Relaxed structures: In0.75Al0.25As/In0.5625Al0.4375As0.6875Sb0.3125 on In0.875Al0.125As(001)

Each layer is strained to the substrate's lattice, and an alloy is one quasirandom cell.

Bulk In0.5625Al0.4375As0.6875Sb0.3125, strained in its (001) plane (7 Al, 11 As, 9 In and 5 Sb atoms), relaxed in r2SCAN+rVV10:
32
Lattice="8.5334 0 0 0 8.5334 0 0 0 12.087" pbc="T T T"
In 4.303 0.03 0.785
Al 4.304 4.253 0.815
In 8.478 4.317 0.92
In 8.49 8.468 0.897
As 2.265 4.25 2.185
As 2.166 0.016 2.292
As 6.243 4.262 2.376
As 6.355 0.009 2.485
In 2.274 6.371 3.725
Al 6.26 6.361 3.736
In 2.172 2.168 3.779
Al 6.352 2.183 3.802
As 8.445 2.264 5.169
Sb 8.454 6.295 5.205
As 4.353 2.151 5.293
As 4.371 6.376 5.31
Al 4.315 8.528 6.575
In 8.471 0.117 6.693
Al 0.071 4.154 6.749
Al 4.227 4.263 6.667
As 2.174 4.265 8.078
Sb 6.384 4.183 8.217
Sb 2.256 8.518 8.195
Sb 6.251 0.077 8.347
In 2.281 2.251 9.781
In 2.17 6.272 9.848
Al 6.244 2.182 9.9
In 6.381 6.35 9.945
Sb 8.466 2.14 11.298
As 4.346 2.27 11.428
As 0.021 6.376 11.403
As 4.261 6.279 11.495

A superlattice of the two layers (15 Al, 42 As, 33 In and 6 Sb atoms), relaxed in r2SCAN:
96
Lattice="8.5334 0 0 0 8.5334 0 0 0 35.876" pbc="T T T"
In 4.306 0.005 0.639
In 8.509 0.076 0.708
Al 4.312 4.251 0.653
In 8.512 4.186 0.75
As 2.279 4.255 2.09
As 2.17 0.006 2.168
As 6.377 0.012 2.232
As 6.271 4.25 2.156
In 2.227 2.148 3.684
In 6.321 2.149 3.732
In 2.206 6.38 3.692
In 6.345 6.38 3.706
As 0.016 2.144 5.109
As 0.001 6.391 5.146
As 4.26 2.133 5.364
As 4.284 6.4 5.362
Al 4.281 0.011 6.68
In 8.515 0.02 6.654
In 8.514 4.249 6.653
Al 4.282 4.256 6.675
As 2.23 4.27 8.028
As 6.288 0.1 8.135
As 6.299 4.17 8.115
As 2.239 8.532 8.05
In 2.186 2.146 9.566
Al 6.344 2.149 9.563
In 2.193 6.389 9.569
In 6.344 6.39 9.568
As 8.433 2.126 10.914
As 0.004 6.416 11.009
As 4.367 2.232 11.074
As 4.266 6.307 11.177
In 8.516 0.028 12.524
Al 4.278 4.245 12.533
In 8.522 4.248 12.482
In 4.275 0.029 12.551
As 2.221 4.246 13.929
As 6.311 4.268 13.932
As 2.129 0.021 14.062
As 6.397 0.004 14.074
In 6.381 2.182 15.527
In 2.167 6.361 15.535
In 6.365 6.358 15.529
In 2.151 2.175 15.567
As 8.517 6.386 17.027
As 4.289 2.242 17.108
As 8.509 2.153 17.051
As 4.281 6.309 17.134
In 4.311 0.029 18.55
Al 4.291 4.256 18.524
In 8.481 4.277 18.587
In 8.466 8.529 18.564
As 2.251 4.261 19.889
As 2.133 0.02 19.991
As 6.251 4.255 20.062
As 6.374 0.024 20.21
In 2.24 6.38 21.432
Al 6.272 6.358 21.429
In 2.166 2.171 21.479
Al 6.353 2.194 21.515
As 8.444 2.271 22.88
Sb 8.439 6.295 22.93
As 4.348 2.155 22.996
As 4.365 6.377 22.989
Al 4.314 8.525 24.267
In 8.463 0.125 24.405
Al 4.224 4.27 24.365
Al 0.07 4.152 24.462
As 2.175 4.267 25.782
Sb 6.38 4.182 25.921
Sb 2.258 8.516 25.891
Sb 6.238 0.076 26.051
In 2.283 2.249 27.479
Al 6.24 2.181 27.603
In 2.17 6.274 27.552
In 6.382 6.349 27.652
Sb 8.466 2.127 28.997
As 4.344 2.273 29.129
As 0.024 6.381 29.11
As 4.26 6.268 29.201
In 4.295 0.028 30.559
Al 4.308 4.245 30.619
In 8.479 4.311 30.696
In 8.499 8.466 30.707
As 2.256 4.234 31.976
As 2.185 0.014 32.101
As 6.262 4.254 32.173
As 6.332 0.001 32.26
In 2.302 6.35 33.516
Al 6.253 6.365 33.522
In 2.17 2.17 33.598
Al 6.356 2.159 33.591
As 8.43 2.151 34.968
Sb 8.462 6.378 34.95
As 4.371 2.233 35.08
As 4.384 6.289 35.109
